Relaxed structures from a DFT study of Ti at the coincidence interface of Cu(111) with Ta-terminated WC-type TaN(0001)

They can include metastable forms and reference structures, such as a clean host or a free molecule. Learned potentials proposed many of the starting structures, and made any amorphous part.

A slab (Cu84N27Ta36Ti, net moment 1.3 μB), relaxed in r2SCAN with the first 30 atoms held:
148
Lattice="7.5849 4.3791 0 -7.5849 4.3791 0 0 0 36.35" pbc="T T F"
N 2.486 1.462 13.709
N -0.051 2.927 13.709
N 5.006 2.927 13.709
N -2.579 4.377 13.709
N 2.478 4.377 13.709
N 7.534 4.377 13.709
N -0.042 5.842 13.709
N 5.014 5.842 13.709
N 2.478 7.306 13.709
Ta -0.865 1.463 15.178
Ta -3.431 2.9 15.178
Ta 1.625 2.899 15.178
Ta -5.961 4.404 15.178
Ta -0.904 4.404 15.178
Ta 4.153 4.404 15.178
Ta -3.393 5.842 15.178
Ta 1.663 5.842 15.178
Ta -0.903 7.279 15.178
Cu -1.906 1.466 17.493
Cu 0.795 1.462 17.453
Cu -5.442 3.501 17.493
Cu -0.385 3.501 17.493
Cu 4.671 3.501 17.493
Cu -2.908 3.8 17.493
Cu 2.148 3.8 17.493
Cu -4.435 5.845 17.493
Cu -1.733 5.841 17.453
Cu 0.622 5.845 17.493
Cu 3.323 5.841 17.453
Cu -0.38 8.179 17.493
Ti 0.794 1.463 4.41
Ta -0.916 1.462 6.519
Ta -3.419 2.922 6.496
Ta 1.651 2.944 6.519
Ta -5.935 4.36 6.519
Ta -0.894 4.387 6.473
Ta 4.166 4.382 6.496
Ta -3.413 5.842 6.473
Ta 1.638 5.841 6.496
Ta -0.894 7.296 6.473
N 2.485 1.462 7.964
N -0.05 2.926 7.964
N 5.009 2.922 7.958
N -2.576 4.382 7.958
N 2.49 4.399 7.98
N 7.535 4.378 7.964
N -0.048 5.842 7.958
N 4.989 5.842 7.98
N 2.49 7.284 7.98
Ta -0.891 1.462 9.391
Ta -3.418 2.923 9.389
Ta 1.638 2.922 9.391
Ta -5.947 4.381 9.391
Ta -0.89 4.381 9.381
Ta 4.167 4.381 9.389
Ta -3.419 5.841 9.381
Ta 1.637 5.841 9.389
Ta -0.89 7.301 9.381
N 2.482 1.462 10.837
N -0.048 2.923 10.837
N 5.01 2.921 10.835
N -2.575 4.383 10.835
N 2.481 4.382 10.838
N 7.536 4.38 10.837
N -0.049 5.841 10.835
N 5.008 5.841 10.838
N 2.481 7.301 10.838
Ta -0.891 1.462 12.284
Ta -3.418 2.923 12.284
Ta 1.638 2.922 12.284
Ta -5.947 4.381 12.284
Ta -0.89 4.382 12.282
Ta 4.167 4.381 12.284
Ta -3.419 5.841 12.283
Ta 1.637 5.841 12.284
Ta -0.891 7.301 12.283
Cu -0.482 0.771 19.571
Cu -4.22 2.917 19.571
Cu -1.732 2.923 19.564
Cu 0.837 2.917 19.571
Cu 3.325 2.923 19.564
Cu -5.549 5.081 19.572
Cu -3.01 5.15 19.571
Cu -0.492 5.081 19.572
Cu 2.046 5.15 19.571
Cu 4.565 5.081 19.571
Cu -1.692 7.296 19.571
Cu 0.797 7.302 19.564
Cu -2.991 2.187 21.637
Cu -0.464 2.2 21.637
Cu 2.066 2.187 21.637
Cu -6.796 4.381 21.638
Cu -4.26 4.384 21.633
Cu -1.74 4.381 21.638
Cu 0.797 4.383 21.633
Cu 3.317 4.381 21.638
Cu 5.853 4.383 21.633
Cu -2.992 6.579 21.637
Cu -0.462 6.566 21.637
Cu 2.065 6.579 21.637
Cu -1.729 1.463 23.701
Cu 0.797 1.463 23.7
Cu -5.523 3.654 23.702
Cu -2.996 3.652 23.702
Cu -0.467 3.655 23.702
Cu 2.06 3.652 23.702
Cu 4.59 3.654 23.702
Cu -4.258 5.842 23.701
Cu -1.731 5.842 23.7
Cu 0.799 5.842 23.701
Cu 3.326 5.842 23.7
Cu -0.468 8.031 23.702
Cu -0.465 0.735 25.767
Cu -4.258 2.924 25.767
Cu -1.729 2.924 25.766
Cu 0.799 2.924 25.767
Cu 3.328 2.924 25.766
Cu -5.522 5.114 25.767
Cu -2.993 5.114 25.767
Cu -0.465 5.114 25.767
Cu 2.063 5.114 25.767
Cu 4.591 5.114 25.767
Cu -1.729 7.303 25.767
Cu 0.799 7.303 25.766
Cu -2.99 2.196 27.826
Cu -0.461 2.196 27.826
Cu 2.067 2.196 27.826
Cu -6.782 4.386 27.826
Cu -4.254 4.386 27.825
Cu -1.726 4.386 27.826
Cu 0.802 4.386 27.825
Cu 3.331 4.386 27.826
Cu 5.859 4.386 27.825
Cu -2.989 6.575 27.826
Cu -0.462 6.576 27.826
Cu 2.067 6.575 27.826
Cu -1.726 1.466 29.867
Cu 0.802 1.466 29.868
Cu -5.519 3.656 29.867
Cu -2.991 3.656 29.867
Cu -0.462 3.656 29.867
Cu 2.066 3.656 29.867
Cu 4.595 3.656 29.867
Cu -4.255 5.845 29.867
Cu -1.726 5.845 29.868
Cu 0.802 5.845 29.867
Cu 3.33 5.845 29.868
Cu -0.463 8.035 29.867

A slab (Cu83N27Ta36Ti), relaxed in r2SCAN with the first 30 atoms held:
147
Lattice="7.5849 4.3791 0 -7.5849 4.3791 0 0 0 36.35" pbc="T T F"
N 2.486 1.462 13.709
N -0.051 2.927 13.709
N 5.006 2.927 13.709
N -2.579 4.377 13.709
N 2.478 4.377 13.709
N 7.534 4.377 13.709
N -0.042 5.842 13.709
N 5.014 5.842 13.709
N 2.478 7.306 13.709
Ta -0.865 1.463 15.178
Ta -3.431 2.9 15.178
Ta 1.625 2.899 15.178
Ta -5.961 4.404 15.178
Ta -0.904 4.404 15.178
Ta 4.153 4.404 15.178
Ta -3.393 5.842 15.178
Ta 1.663 5.842 15.178
Ta -0.903 7.279 15.178
Cu -1.906 1.466 17.493
Cu 0.795 1.462 17.453
Cu -5.442 3.501 17.493
Cu -0.385 3.501 17.493
Cu 4.671 3.501 17.493
Cu -2.908 3.8 17.493
Cu 2.148 3.8 17.493
Cu -4.435 5.845 17.493
Cu -1.733 5.841 17.453
Cu 0.622 5.845 17.493
Cu 3.323 5.841 17.453
Cu -0.38 8.179 17.493
Ta -0.89 1.462 6.5
Ta -3.419 2.922 6.5
Ta 1.638 2.922 6.5
Ta -5.947 4.382 6.5
Ta -0.89 4.382 6.5
Ta 4.166 4.382 6.5
Ta -3.419 5.841 6.5
Ta 1.638 5.841 6.5
Ta -0.89 7.301 6.5
N 2.481 1.462 7.971
N -0.048 2.922 7.971
N 5.009 2.922 7.971
N -2.576 4.382 7.971
N 2.48 4.382 7.971
N 7.537 4.382 7.971
N -0.048 5.841 7.971
N 5.009 5.842 7.971
N 2.48 7.301 7.971
Ta -0.891 1.462 9.386
Ta -3.419 2.922 9.386
Ta 1.638 2.922 9.386
Ta -5.947 4.382 9.386
Ta -0.89 4.382 9.386
Ta 4.166 4.382 9.386
Ta -3.419 5.841 9.386
Ta 1.638 5.841 9.386
Ta -0.89 7.301 9.386
N 2.481 1.462 10.837
N -0.048 2.922 10.837
N 5.009 2.922 10.837
N -2.576 4.382 10.837
N 2.481 4.381 10.837
N 7.537 4.381 10.837
N -0.047 5.841 10.837
N 5.009 5.841 10.837
N 2.481 7.301 10.837
Ta -0.891 1.462 12.284
Ta -3.418 2.922 12.284
Ta 1.638 2.922 12.284
Ta -5.947 4.381 12.284
Ta -0.89 4.381 12.284
Ta 4.167 4.381 12.284
Ta -3.419 5.841 12.284
Ta 1.638 5.841 12.284
Ta -0.89 7.301 12.284
Cu -0.479 0.772 19.571
Cu -4.22 2.918 19.573
Cu -1.732 2.925 19.563
Cu 0.839 2.917 19.571
Cu 3.327 2.922 19.563
Cu -5.548 5.083 19.574
Cu -0.493 5.082 19.572
Cu 4.565 5.084 19.572
Cu -3.008 5.151 19.572
Cu 2.048 5.153 19.571
Cu -1.692 7.296 19.571
Cu 0.799 7.305 19.563
Cu -2.989 2.189 21.639
Cu -0.466 2.205 21.632
Cu 2.067 2.189 21.639
Cu -6.794 4.383 21.641
Cu -4.258 4.386 21.631
Cu -1.738 4.383 21.64
Cu 0.798 4.386 21.631
Cu 3.318 4.379 21.633
Cu 5.854 4.386 21.631
Cu -2.991 6.581 21.639
Cu -0.457 6.571 21.633
Cu 2.067 6.582 21.64
Cu -1.727 1.47 23.704
Cu 0.796 1.473 23.693
Cu -5.518 3.66 23.704
Cu -2.993 3.658 23.703
Cu -0.465 3.662 23.704
Cu 2.065 3.655 23.704
Cu 4.595 3.655 23.705
Cu -4.254 5.846 23.702
Cu 0.806 5.849 23.704
Cu 3.331 5.839 23.693
Cu -1.719 5.852 23.691
Cu -0.461 8.038 23.705
Cu -0.467 0.745 25.765
Cu -4.254 2.921 25.766
Cu -1.733 2.932 25.775
Cu 0.795 2.93 25.765
Cu 3.331 2.921 25.775
Cu -5.526 5.123 25.766
Cu -2.982 5.123 25.764
Cu -0.457 5.124 25.766
Cu 2.069 5.112 25.765
Cu 4.592 5.112 25.765
Cu -1.719 7.31 25.766
Cu 0.808 7.311 25.777
Cu -2.966 2.175 27.842
Cu -0.456 2.199 27.832
Cu 2.057 2.233 27.841
Cu -6.813 4.384 27.843
Cu -1.691 4.386 27.842
Cu 0.804 4.392 27.82
Cu 3.333 4.395 27.832
Cu 5.862 4.39 27.82
Cu -2.975 6.611 27.843
Cu -0.464 6.578 27.834
Cu 2.048 6.555 27.843
Ti -4.253 4.391 27.954
Cu -1.702 1.462 29.88
Cu 0.818 1.464 29.876
Cu -0.44 3.648 29.88
Cu 2.071 3.684 29.879
Cu 4.596 3.684 29.88
Cu -1.735 5.843 29.878
Cu 0.783 5.84 29.882
Cu 3.334 5.865 29.877
Cu -0.48 8.027 29.882
Cu -5.537 3.649 30.002
Cu -2.968 3.648 30.002
Cu -4.253 5.874 30.002

A slab (Cu83N27Ta36Ti, net moment 1.3 μB), relaxed in r2SCAN with the first 30 atoms held:
147
Lattice="7.5849 4.3791 0 -7.5849 4.3791 0 0 0 36.35" pbc="T T F"
N 2.486 1.462 13.709
N -0.051 2.927 13.709
N 5.006 2.927 13.709
N -2.579 4.377 13.709
N 2.478 4.377 13.709
N 7.534 4.377 13.709
N -0.042 5.842 13.709
N 5.014 5.842 13.709
N 2.478 7.306 13.709
Ta -0.865 1.463 15.178
Ta -3.431 2.9 15.178
Ta 1.625 2.899 15.178
Ta -5.961 4.404 15.178
Ta -0.904 4.404 15.178
Ta 4.153 4.404 15.178
Ta -3.393 5.842 15.178
Ta 1.663 5.842 15.178
Ta -0.903 7.279 15.178
Cu -1.906 1.466 17.493
Cu 0.795 1.462 17.453
Cu -5.442 3.501 17.493
Cu -0.385 3.501 17.493
Cu 4.671 3.501 17.493
Cu -2.908 3.8 17.493
Cu 2.148 3.8 17.493
Cu -4.435 5.845 17.493
Cu -1.733 5.841 17.453
Cu 0.622 5.845 17.493
Cu 3.323 5.841 17.453
Cu -0.38 8.179 17.493
Ti 3.323 2.923 4.41
Ta -0.891 1.463 6.496
Ta -3.418 2.922 6.496
Ta 1.612 2.922 6.519
Ta -5.95 4.376 6.473
Ta -0.891 4.381 6.496
Ta 4.179 4.404 6.519
Ta -3.406 5.82 6.519
Ta 1.635 5.847 6.473
Ta -0.884 7.301 6.473
N 2.478 1.459 7.964
N -0.068 2.922 7.98
N 5.013 2.922 7.964
N -2.566 4.365 7.98
N 2.478 4.385 7.964
N 7.537 4.382 7.958
N -0.048 5.842 7.958
N 5.019 5.859 7.98
N 2.48 7.301 7.958
Ta -0.89 1.461 9.389
Ta -3.42 2.922 9.389
Ta 1.638 2.922 9.391
Ta -5.947 4.382 9.381
Ta -0.89 4.383 9.389
Ta 4.166 4.382 9.391
Ta -3.419 5.841 9.391
Ta 1.638 5.841 9.381
Ta -0.89 7.301 9.381
N 2.48 1.461 10.837
N -0.048 2.922 10.838
N 5.01 2.922 10.837
N -2.576 4.381 10.838
N 2.48 4.382 10.837
N 7.538 4.38 10.835
N -0.047 5.843 10.835
N 5.009 5.842 10.838
N 2.479 7.301 10.835
Ta -0.891 1.462 12.284
Ta -3.419 2.922 12.284
Ta 1.638 2.922 12.284
Ta -5.947 4.381 12.282
Ta -0.89 4.381 12.284
Ta 4.167 4.381 12.284
Ta -3.419 5.841 12.284
Ta 1.637 5.842 12.283
Ta -0.89 7.301 12.282
Cu -0.483 0.77 19.571
Cu -4.221 2.916 19.57
Cu -1.733 2.923 19.563
Cu 0.835 2.916 19.572
Cu 3.324 2.923 19.564
Cu -5.549 5.081 19.572
Cu -3.01 5.149 19.57
Cu -0.492 5.081 19.572
Cu 2.045 5.15 19.572
Cu 4.563 5.081 19.573
Cu -1.693 7.295 19.57
Cu 0.796 7.303 19.563
Cu -2.993 2.186 21.637
Cu -0.466 2.2 21.637
Cu 2.065 2.187 21.64
Cu -6.798 4.382 21.637
Cu -4.261 4.385 21.633
Cu -1.74 4.379 21.637
Cu 0.796 4.383 21.635
Cu 3.315 4.38 21.64
Cu 5.852 4.382 21.632
Cu -2.993 6.579 21.637
Cu -0.462 6.565 21.637
Cu 2.063 6.58 21.637
Cu -1.734 1.461 23.698
Cu 0.795 1.465 23.702
Cu -5.525 3.658 23.699
Cu -2.997 3.651 23.7
Cu -0.467 3.652 23.704
Cu 2.059 3.652 23.71
Cu 4.587 3.653 23.704
Cu -4.258 5.843 23.704
Cu -1.729 5.841 23.696
Cu 0.8 5.842 23.704
Cu 3.323 5.842 23.702
Cu -0.47 8.031 23.7
Cu -0.469 0.736 25.762
Cu -4.261 2.927 25.762
Cu -1.731 2.92 25.762
Cu 0.801 2.926 25.777
Cu 3.325 2.925 25.776
Cu -5.522 5.123 25.766
Cu -2.99 5.115 25.762
Cu -0.459 5.11 25.766
Cu 2.063 5.112 25.777
Cu 4.585 5.111 25.767
Cu -1.729 7.3 25.762
Cu 0.802 7.306 25.762
Cu -2.993 2.193 27.813
Cu -0.455 2.2 27.823
Cu -6.783 4.387 27.812
Cu -4.259 4.388 27.812
Cu -1.725 4.386 27.812
Cu 5.854 4.387 27.812
Cu -3.001 6.579 27.823
Cu -0.464 6.572 27.812
Cu 2.064 6.565 27.823
Cu 2.065 2.219 27.862
Cu 0.821 4.374 27.862
Cu 3.309 4.373 27.861
Cu 0.786 1.445 29.834
Cu -0.49 3.654 29.833
Cu 4.616 3.653 29.833
Cu -4.244 5.825 29.835
Cu 0.788 5.867 29.834
Cu 3.338 5.866 29.834
Cu -1.732 1.464 29.861
Cu -5.521 3.658 29.861
Cu -2.994 3.655 29.867
Cu -1.727 5.843 29.862
Cu -0.465 8.034 29.867

A slab (Cu83N27Ta36Ti, net moment 0.9 μB), relaxed in r2SCAN with the first 30 atoms held:
147
Lattice="7.5849 4.3791 0 -7.5849 4.3791 0 0 0 36.35" pbc="T T F"
N 2.486 1.462 13.709
N -0.051 2.927 13.709
N 5.006 2.927 13.709
N -2.579 4.377 13.709
N 2.478 4.377 13.709
N 7.534 4.377 13.709
N -0.042 5.842 13.709
N 5.014 5.842 13.709
N 2.478 7.306 13.709
Ta -0.865 1.463 15.178
Ta -3.431 2.9 15.178
Ta 1.625 2.899 15.178
Ta -5.961 4.404 15.178
Ta -0.904 4.404 15.178
Ta 4.153 4.404 15.178
Ta -3.393 5.842 15.178
Ta 1.663 5.842 15.178
Ta -0.903 7.279 15.178
Cu -1.906 1.466 17.493
Cu 0.795 1.462 17.453
Cu -5.442 3.501 17.493
Cu -0.385 3.501 17.493
Cu 4.671 3.501 17.493
Cu -2.908 3.8 17.493
Cu 2.148 3.8 17.493
Cu -4.435 5.845 17.493
Cu -1.733 5.841 17.453
Cu 0.622 5.845 17.493
Cu 3.323 5.841 17.453
Cu -0.38 8.179 17.493
Ta -0.891 1.462 6.5
Ta -3.419 2.922 6.5
Ta 1.638 2.922 6.5
Ta -5.947 4.382 6.5
Ta -0.89 4.382 6.5
Ta 4.166 4.382 6.5
Ta -3.419 5.841 6.5
Ta 1.638 5.841 6.5
Ta -0.89 7.301 6.5
N 2.481 1.462 7.971
N -0.048 2.922 7.971
N 5.009 2.922 7.971
N -2.576 4.382 7.971
N 2.481 4.382 7.971
N 7.537 4.382 7.971
N -0.048 5.841 7.971
N 5.009 5.842 7.971
N 2.48 7.301 7.971
Ta -0.891 1.462 9.386
Ta -3.419 2.922 9.386
Ta 1.638 2.922 9.386
Ta -5.947 4.382 9.386
Ta -0.89 4.382 9.386
Ta 4.166 4.382 9.386
Ta -3.419 5.841 9.386
Ta 1.638 5.841 9.386
Ta -0.89 7.301 9.386
N 2.481 1.462 10.837
N -0.048 2.922 10.837
N 5.009 2.922 10.837
N -2.576 4.382 10.837
N 2.481 4.381 10.837
N 7.537 4.381 10.837
N -0.047 5.841 10.837
N 5.009 5.841 10.837
N 2.481 7.301 10.837
Ta -0.891 1.462 12.284
Ta -3.418 2.922 12.284
Ta 1.638 2.922 12.284
Ta -5.947 4.381 12.284
Ta -0.89 4.381 12.284
Ta 4.166 4.381 12.284
Ta -3.419 5.841 12.284
Ta 1.638 5.841 12.284
Ta -0.89 7.301 12.284
Cu -0.483 0.77 19.571
Cu -4.22 2.918 19.571
Cu -1.732 2.922 19.564
Cu 0.837 2.917 19.57
Cu 3.324 2.923 19.562
Cu -5.548 5.082 19.571
Cu -0.491 5.081 19.572
Cu 2.046 5.149 19.57
Cu 4.563 5.08 19.571
Cu -3.009 5.15 19.571
Cu -1.692 7.295 19.572
Cu 0.798 7.303 19.564
Cu -2.991 2.186 21.637
Cu -0.462 2.201 21.636
Cu 2.067 2.189 21.638
Cu -6.795 4.383 21.637
Cu -4.259 4.385 21.632
Cu -1.737 4.38 21.637
Cu 0.799 4.383 21.633
Cu 3.317 4.38 21.638
Cu 5.853 4.383 21.633
Cu -2.992 6.581 21.636
Cu -0.46 6.565 21.637
Cu 2.066 6.578 21.636
Cu -1.724 1.465 23.697
Cu 0.802 1.465 23.701
Cu -5.521 3.653 23.697
Cu -2.994 3.653 23.699
Cu -0.463 3.657 23.703
Cu 2.063 3.653 23.706
Cu 4.591 3.656 23.704
Cu -4.256 5.844 23.702
Cu -1.731 5.845 23.695
Cu 0.801 5.842 23.702
Cu 3.328 5.842 23.702
Cu -0.466 8.032 23.699
Cu -0.459 0.737 25.764
Cu -4.255 2.92 25.765
Cu -1.724 2.926 25.763
Cu 0.801 2.925 25.768
Cu 3.329 2.924 25.768
Cu -5.519 5.11 25.767
Cu -2.994 5.116 25.764
Cu -0.467 5.117 25.766
Cu 2.066 5.114 25.768
Cu 4.597 5.117 25.766
Cu -1.731 7.307 25.765
Cu 0.801 7.3 25.764
Cu -2.977 2.2 27.824
Cu -0.452 2.2 27.828
Cu 2.068 2.201 27.84
Cu -6.778 4.373 27.824
Cu -4.256 4.374 27.822
Cu -1.733 4.393 27.824
Cu 0.808 4.383 27.839
Cu 3.329 4.383 27.841
Cu 5.87 4.394 27.823
Cu -2.996 6.579 27.828
Cu -0.472 6.578 27.823
Cu 2.068 6.565 27.828
Cu 0.782 1.431 29.88
Cu -1.725 1.465 29.888
Cu -5.516 3.655 29.887
Cu -2.989 3.655 29.883
Cu -0.501 3.652 29.879
Cu 4.638 3.653 29.878
Cu -4.231 5.809 29.878
Cu -1.723 5.844 29.889
Cu 0.785 5.881 29.878
Cu 3.352 5.88 29.88
Cu -0.461 8.034 29.883
Ti 2.068 3.654 30.057
